Relaxed structures from a DFT study of interstitial Al in Al2Sc (Fd-3m)

They can include metastable forms and reference structures, such as a clean host or a free molecule. Learned potentials proposed many of the starting structures, and made any amorphous part.

A periodic cell (Al65Sc32), relaxed in r2SCAN:
97
Lattice="7.557 7.557 7.557 -7.557 7.557 7.557 -7.557 -7.557 7.557" pbc="T T T"
Sc 1.88 1.89 1.922
Al -0.951 0.938 2.823
Sc -0.004 3.774 3.783
Al -2.869 -2.859 4.728
Al -0.965 -0.955 4.71
Al 0.933 0.944 4.724
Al -4.716 2.786 4.717
Al 2.832 2.842 4.738
Al -2.806 4.684 4.724
Sc -1.897 1.881 5.665
Sc 1.889 5.665 5.67
Sc -5.579 5.377 5.787
Al -2.85 -0.955 6.604
Al -4.745 0.911 6.601
Al -6.633 2.788 6.634
Al 0.939 2.828 6.625
Al -0.94 4.718 6.614
Al -2.827 6.6 6.61
Al -6.526 -4.652 6.772
Sc -0.013 -0.003 7.526
Sc -3.774 -3.764 7.571
Sc -3.775 3.746 7.579
Sc 3.766 3.776 7.568
Al -6.648 -2.792 8.539
Al -4.731 -0.948 8.502
Al -2.888 0.968 8.467
Al -0.969 2.847 8.495
Al -6.635 4.713 8.522
Al 0.945 4.731 8.483
Al -4.721 6.597 8.51
Al 2.838 6.596 8.503
Al -2.803 8.477 8.538
Al 4.702 8.489 8.522
Sc -9.425 -1.906 9.426
Sc -1.916 -1.905 9.434
Sc -1.916 5.698 9.426
Sc 5.658 5.668 9.437
Sc -5.69 1.885 9.451
Sc 1.875 9.434 9.451
Sc 1.834 1.843 9.55
Al -1.026 0.849 10.235
Al -4.725 -2.83 10.401
Al -6.59 -0.934 10.404
Al -8.467 0.953 10.37
Al -2.862 2.844 10.395
Al -4.75 4.726 10.391
Al 2.807 4.707 10.394
Al -6.629 6.616 10.38
Al 0.943 6.656 10.371
Al -0.945 8.533 10.404
Al -2.84 10.399 10.401
Al 4.716 10.375 10.391
Sc -11.053 -0.1 11.217
Sc -0.11 4.068 11.218
Sc -3.791 0.008 11.333
Sc -7.579 3.78 11.335
Sc 3.769 7.545 11.335
Sc -3.793 7.563 11.34
Sc -0.002 11.333 11.334
Al -2.821 -2.811 12.277
Al -8.465 -0.964 12.288
Al -0.882 -0.872 12.285
Al -6.623 0.944 12.281
Al 0.118 1.756 12.286
Al 2.749 2.759 12.277
Al -4.782 2.851 12.274
Al -2.883 4.76 12.281
Al -0.973 6.658 12.288
Al 0.934 8.501 12.281
Sc -9.456 1.879 13.229
Sc -5.686 5.671 13.222
Sc 1.869 5.668 13.228
Sc -1.902 9.457 13.227
Sc -2.195 1.988 13.345
Al -2.83 -0.93 14.168
Al -4.78 0.934 14.192
Al -6.657 2.821 14.158
Al -8.522 4.717 14.161
Al -0.967 4.739 14.167
Al -2.849 6.627 14.171
Al -4.739 8.506 14.182
Al -0.941 12.294 14.168
Al -12.221 1.038 14.326
Sc 0.033 0.044 15.012
Sc -7.557 0.002 15.111
Sc -3.822 3.793 15.136
Sc -0.008 7.567 15.111
Al -6.599 4.679 16.023
Al -2.835 8.512 16.04
Al -8.515 2.836 16.059
Al -0.97 2.846 16.067
Al -4.72 6.598 16.052
Al -0.971 10.405 16.059
Al -6.721 6.54 17.789
Al -4.723 4.705 17.952
Al -2.86 10.375 17.951
Al -5.809 7.688 19.833

A periodic cell (Al65Sc32), relaxed in r2SCAN:
97
Lattice="7.557 7.557 7.557 -7.557 7.557 7.557 -7.557 -7.557 7.557" pbc="T T T"
Al -0.98 0.983 2.921
Al -2.804 -2.804 4.71
Al 0.953 0.953 4.718
Al 2.836 2.836 4.677
Al -0.933 -0.933 4.75
Sc -1.889 1.906 5.655
Al -2.822 -0.926 6.609
Al -4.715 0.964 6.591
Al 0.95 2.842 6.578
Al -0.943 4.721 6.579
Al -2.824 6.596 6.607
Sc -3.733 -3.732 7.53
Sc 0.006 0.006 7.549
Sc -3.782 3.805 7.53
Sc 3.778 3.779 7.513
Sc 6.974 6.974 8.124
Al -4.829 6.669 8.429
Al -6.623 -2.823 8.502
Al -4.715 -0.931 8.485
Al -2.837 0.962 8.484
Al -0.944 2.842 8.472
Al -6.575 4.62 8.521
Al 0.932 4.735 8.467
Al 2.791 6.624 8.474
Al -2.824 8.492 8.502
Sc 1.928 1.928 9.348
Sc -5.712 -5.712 9.358
Sc -1.888 -1.887 9.429
Sc -5.651 1.886 9.43
Sc -1.888 5.67 9.429
Sc 5.513 5.514 9.585
Al 2.832 4.753 10.345
Al -4.718 -2.835 10.356
Al -6.595 -0.943 10.378
Al -8.483 0.932 10.363
Al -0.961 0.934 10.365
Al -2.814 2.839 10.376
Al -4.683 4.731 10.367
Al 0.932 6.631 10.363
Al -0.943 8.519 10.378
Al -6.575 6.577 10.478
Sc -7.546 -3.781 11.293
Sc -3.752 0.012 11.323
Sc -7.529 3.778 11.32
Sc 0.011 3.825 11.274
Sc -3.782 7.569 11.293
Sc 3.778 7.585 11.32
Al 1.117 1.118 11.914
Al -2.826 -2.826 12.224
Al 2.929 2.929 12.17
Al -10.392 -2.814 12.259
Al -8.488 -0.943 12.257
Al -6.594 0.95 12.257
Al -4.692 2.836 12.262
Al -2.814 4.722 12.259
Al -0.944 6.626 12.257
Al 0.95 8.521 12.257
Al 2.836 10.422 12.262
Al -0.888 -0.887 12.37
Sc -5.671 -1.888 13.193
Sc -9.364 1.928 13.17
Sc -5.652 5.669 13.212
Sc 1.928 5.751 13.17
Sc -1.889 9.443 13.193
Sc -1.817 1.845 13.253
Al -11.93 1.118 13.981
Al 1.117 3.184 13.981
Al -2.937 -0.98 14.116
Al -4.734 0.953 14.145
Al -6.594 2.842 14.148
Al -2.837 6.614 14.136
Al -4.715 8.507 14.135
Al 0.953 10.38 14.145
Al -0.98 12.178 14.116
Al -8.483 4.735 14.166
Al -0.961 4.734 14.164
Al 0.789 0.79 14.309
Sc -7.565 0.006 15.092
Sc -3.752 3.776 15.087
Sc 0.006 7.549 15.092
Al -0.888 2.728 15.986
Al -8.488 2.842 16.042
Al -6.595 4.721 16.041
Al -4.715 6.614 16.029
Al -2.822 8.489 16.024
Al -0.933 10.348 16.031
Al -2.937 0.983 16.078
Sc -5.671 1.906 16.987
Sc -1.888 5.67 16.986
Al -10.392 2.839 17.912
Al -2.826 2.875 17.924
Al -4.718 4.743 17.933
Al -6.623 6.596 17.922
Al -2.804 10.389 17.902
Sc -3.733 7.568 18.831
Sc -7.546 3.805 18.88
Sc -5.712 5.74 20.81

A periodic cell (Al65Sc32), relaxed in r2SCAN:
97
Lattice="7.557 7.557 7.557 -7.557 7.557 7.557 -7.557 -7.557 7.557" pbc="T T T"
Al -0.935 0.962 2.815
Al -2.821 -2.807 4.735
Al -0.938 -0.924 4.693
Al 0.957 0.971 4.683
Al -4.705 2.853 4.716
Al -4.707 -4.694 4.766
Al 2.895 2.909 4.829
Sc -5.663 -1.855 5.671
Sc -1.888 1.908 5.652
Sc 1.966 5.642 5.713
Al -6.596 -4.686 6.626
Al -2.824 -0.919 6.594
Al -4.717 0.96 6.596
Al -6.598 2.836 6.623
Al 0.846 2.817 6.575
Al -0.951 4.75 6.605
Al 4.572 4.586 6.768
Sc -7.507 -7.493 7.547
Sc 0.004 0.018 7.53
Sc -3.768 -3.754 7.566
Sc -3.782 3.803 7.552
Sc 3.2 3.214 8.14
Al 2.895 6.525 8.445
Al -8.489 -4.691 8.501
Al -6.611 -2.798 8.5
Al -4.718 -0.919 8.488
Al -2.842 0.975 8.484
Al -0.983 2.863 8.491
Al -6.598 4.731 8.518
Al 0.846 4.779 8.538
Al -4.705 6.638 8.501
Sc -5.662 -5.648 9.445
Sc -9.425 -1.874 9.446
Sc -1.846 -1.832 9.364
Sc -5.662 1.909 9.445
Sc 5.628 5.642 9.375
Sc -1.888 5.702 9.446
Sc 1.739 1.753 9.601
Al -10.369 -4.703 10.394
Al -4.735 -2.826 10.381
Al -6.588 -0.921 10.392
Al -8.457 0.971 10.384
Al -0.943 0.993 10.361
Al -2.842 2.87 10.38
Al -4.717 4.759 10.394
Al -6.609 6.635 10.372
Al 0.957 6.671 10.384
Al -0.935 8.539 10.392
Al -10.349 2.816 10.494
Al 2.803 4.779 10.494
Sc -7.526 -3.749 11.339
Sc -11.303 0.018 11.336
Sc -3.763 0.064 11.29
Sc -7.556 3.808 11.309
Sc 0.004 3.824 11.336
Sc -3.763 7.602 11.339
Sc 3.794 7.572 11.309
Al -2.657 -2.643 11.93
Al -0.845 -0.832 12.186
Al -10.368 -2.811 12.273
Al -8.466 -0.924 12.279
Al -6.588 0.962 12.276
Al 0.979 0.993 12.283
Al -4.718 2.866 12.273
Al -2.824 4.76 12.273
Al -0.938 6.661 12.279
Al 0.948 8.539 12.276
Sc -13.138 -1.832 13.186
Sc -9.425 1.908 13.228
Sc -1.846 1.99 13.186
Sc -5.663 5.683 13.209
Sc -1.929 9.537 13.27
Al -2.657 -0.576 13.997
Al -0.59 12.471 13.997
Al -4.754 8.417 14.132
Al -10.368 -0.919 14.165
Al -12.257 0.975 14.183
Al -4.735 0.973 14.18
Al -6.611 2.854 14.153
Al -8.489 4.746 14.151
Al -0.932 4.76 14.165
Al -2.821 6.62 14.162
Sc -7.526 0.015 15.103
Sc -3.768 3.789 15.109
Sc 0.001 7.602 15.103
Al -8.489 2.853 16.045
Al -6.596 4.729 16.041
Al -4.707 6.588 16.048
Al -1.046 10.466 16.002
Al -10.369 0.96 16.057
Al -2.84 0.973 16.075
Al -2.792 8.417 16.095
Sc -5.661 1.909 17.002
Al -10.397 2.836 17.938
Al -4.7 4.729 17.937
Al -6.578 6.628 17.919
Sc -7.507 3.808 18.847

A periodic cell (Al65Sc32), relaxed in r2SCAN:
97
Lattice="7.557 7.557 7.557 -7.557 7.557 7.557 -7.557 -7.557 7.557" pbc="T T T"
Al -0.936 0.931 2.841
Sc -3.766 -0.006 3.782
Sc 0.002 3.761 3.782
Al -4.719 2.83 4.721
Al -2.834 4.715 4.721
Sc -1.882 1.878 5.643
Sc -5.644 -1.871 5.696
Sc -5.644 5.639 5.689
Sc 1.866 5.639 5.696
Al -6.59 -4.722 6.627
Al -2.838 -0.972 6.612
Al -4.758 0.907 6.584
Al -6.601 2.823 6.62
Al 0.968 2.834 6.612
Al -0.912 4.753 6.584
Al -2.828 6.596 6.62
Al 4.718 6.586 6.627
Sc -7.56 -0.011 7.568
Sc -3.785 3.781 7.551
Sc -7.547 7.542 7.596
Sc 0.006 7.555 7.568
Sc -0.036 0.032 7.668
Al -2.896 1.028 8.351
Al -1.032 2.892 8.351
Al -8.498 -4.741 8.497
Al -6.619 -2.851 8.508
Al -4.732 -0.969 8.512
Al -8.46 2.809 8.521
Al -6.595 4.705 8.518
Al 0.964 4.727 8.512
Al -4.71 6.59 8.518
Al 2.847 6.614 8.508
Al -2.814 8.456 8.521
Al 4.737 8.494 8.497
Sc -9.449 -1.905 9.452
Sc -5.66 1.867 9.451
Sc -9.431 5.658 9.457
Sc -1.871 5.656 9.451
Sc -5.663 9.426 9.457
Sc 1.9 9.444 9.452
Al -4.753 -2.885 10.398
Al -6.651 -0.976 10.392
Al -1.75 0.118 10.398
Al -8.493 0.932 10.398
Al -0.122 1.745 10.398
Al -2.751 2.747 10.402
Al -10.335 2.839 10.405
Al -4.691 4.686 10.394
Al 2.881 4.749 10.398
Al -6.594 6.59 10.412
Al 0.971 6.646 10.391
Al -0.936 8.488 10.398
Al -2.843 10.331 10.405
Sc -11.325 -0.004 11.346
Sc -7.537 3.768 11.345
Sc -3.772 7.532 11.345
Sc -0.001 11.321 11.345
Sc -4.062 -0.113 11.462
Sc 0.108 4.057 11.462
Al -8.526 -0.946 12.275
Al -6.649 0.941 12.309
Al -12.254 2.832 12.284
Al -4.7 2.805 12.285
Al -10.367 4.714 12.288
Al -2.81 4.695 12.285
Al -8.488 6.604 12.299
Al -0.945 6.644 12.309
Al -6.608 8.483 12.299
Al 0.942 8.521 12.275
Al -4.719 10.362 12.288
Al -2.836 12.25 12.284
Sc -1.836 1.831 13.129
Sc -9.426 1.873 13.228
Sc -5.661 5.656 13.242
Sc -1.878 9.422 13.228
Al -4.724 0.943 14.196
Al -12.229 0.956 14.213
Al -6.588 2.836 14.177
Al -8.482 4.701 14.157
Al -0.947 4.719 14.196
Al -2.841 6.584 14.177
Al -4.705 8.477 14.157
Al -0.96 12.224 14.213
Sc -11.342 3.734 15.1
Sc -3.768 3.764 15.111
Sc -3.738 11.338 15.1
Al -8.484 2.775 16.045
Al -2.78 8.479 16.045
Al -6.619 4.725 16.068
Al -4.729 6.614 16.068
Sc -9.537 5.362 16.891
Sc -5.367 9.533 16.891
Al -2.835 2.83 17.941
Al -4.738 4.734 17.959
Al -6.678 6.673 17.951
Al -8.397 6.528 20.002
Al -6.533 8.392 20.002

A periodic cell (Al65Sc32), relaxed in r2SCAN:
97
Lattice="7.557 7.557 7.557 -7.557 7.557 7.557 -7.557 -7.557 7.557" pbc="T T T"
Sc 0.103 0.121 0.298
Sc 1.908 1.913 1.928
Al -0.95 0.968 2.886
Sc -0.008 3.785 3.788
Al -2.819 -2.819 4.697
Al -0.941 -0.942 4.73
Al -4.71 2.817 4.719
Al 2.795 2.8 4.706
Al -2.785 4.704 4.721
Sc -5.668 -1.883 5.668
Sc -1.883 1.888 5.663
Sc -5.372 5.551 5.774
Al -6.596 -4.713 6.633
Al -2.848 -0.935 6.572
Al -4.724 0.948 6.604
Al -6.595 2.829 6.632
Al 0.951 2.836 6.622
Al -0.908 4.738 6.608
Al -2.783 6.622 6.637
Sc -7.56 -0.001 7.56
Sc -0.006 0.005 7.563
Sc -3.743 3.76 7.579
Sc 3.767 3.768 7.579
Sc 0.015 7.561 7.566
Al -8.51 -4.701 8.518
Al -6.624 -2.832 8.504
Al -4.758 -0.942 8.47
Al -2.841 0.944 8.491
Al -0.966 2.873 8.466
Al -6.598 4.729 8.526
Al 0.957 4.735 8.504
Al -4.681 6.615 8.547
Al 2.861 6.611 8.485
Al -2.815 8.505 8.513
Al -8.474 2.8 8.551
Sc -5.696 1.913 9.438
Sc -9.434 5.667 9.454
Sc -1.879 5.674 9.457
Al -0.845 1.105 10.326
Al -4.737 -2.828 10.387
Al -6.656 -0.949 10.38
Al -8.531 0.935 10.409
Al -10.39 2.836 10.395
Al -2.845 2.844 10.385
Al -4.716 4.725 10.413
Al 2.842 4.735 10.389
Al -6.591 6.608 10.445
Al 0.957 6.629 10.388
Al -0.936 8.516 10.402
Sc -4.068 0.122 11.243
Sc 0.005 3.813 11.341
Sc -3.771 7.556 11.349
Sc 3.78 7.561 11.331
Sc -11.331 0.005 11.352
Sc -7.556 3.785 11.354
Al -1.756 -0.941 11.474
Al 1.019 1.105 12.191
Al -8.498 -0.942 12.287
Al -6.655 0.968 12.296
Al -12.234 2.872 12.311
Al -4.729 2.856 12.298
Al -2.826 4.714 12.292
Al -0.941 6.615 12.287
Al -6.62 8.492 12.32
Al 0.943 8.516 12.282
Al -2.901 12.125 12.383
Sc -5.666 -1.89 13.223
Sc -1.841 1.788 13.187
Sc -9.431 1.888 13.229
Sc -5.662 5.668 13.243
Sc -1.888 9.417 13.233
Al -2.757 -0.938 14.102
Al -8.489 4.705 14.131
Al -12.26 0.944 14.187
Al -4.705 0.945 14.161
Al -6.594 2.836 14.192
Al -0.947 4.714 14.171
Al -2.84 6.601 14.186
Al -4.725 8.495 14.185
Al -1.037 12.125 14.247
Sc -11.347 3.76 15.089
Sc -3.773 3.771 15.119
Al -2.815 0.945 16.05
Al -8.487 2.817 16.056
Al -6.624 4.728 16.081
Al -4.744 6.619 16.089
Al -2.839 8.495 16.07
Sc -9.542 5.551 16.718
Sc -5.666 1.902 17.012
Sc -1.897 5.668 17.008
Sc -5.649 9.462 16.995
Al -10.401 2.829 17.941
Al -2.846 2.836 17.939
Al -4.734 4.728 17.97
Al -6.683 6.611 18.029
Sc -7.598 3.884 18.944
Al -7.684 6.614 20.657
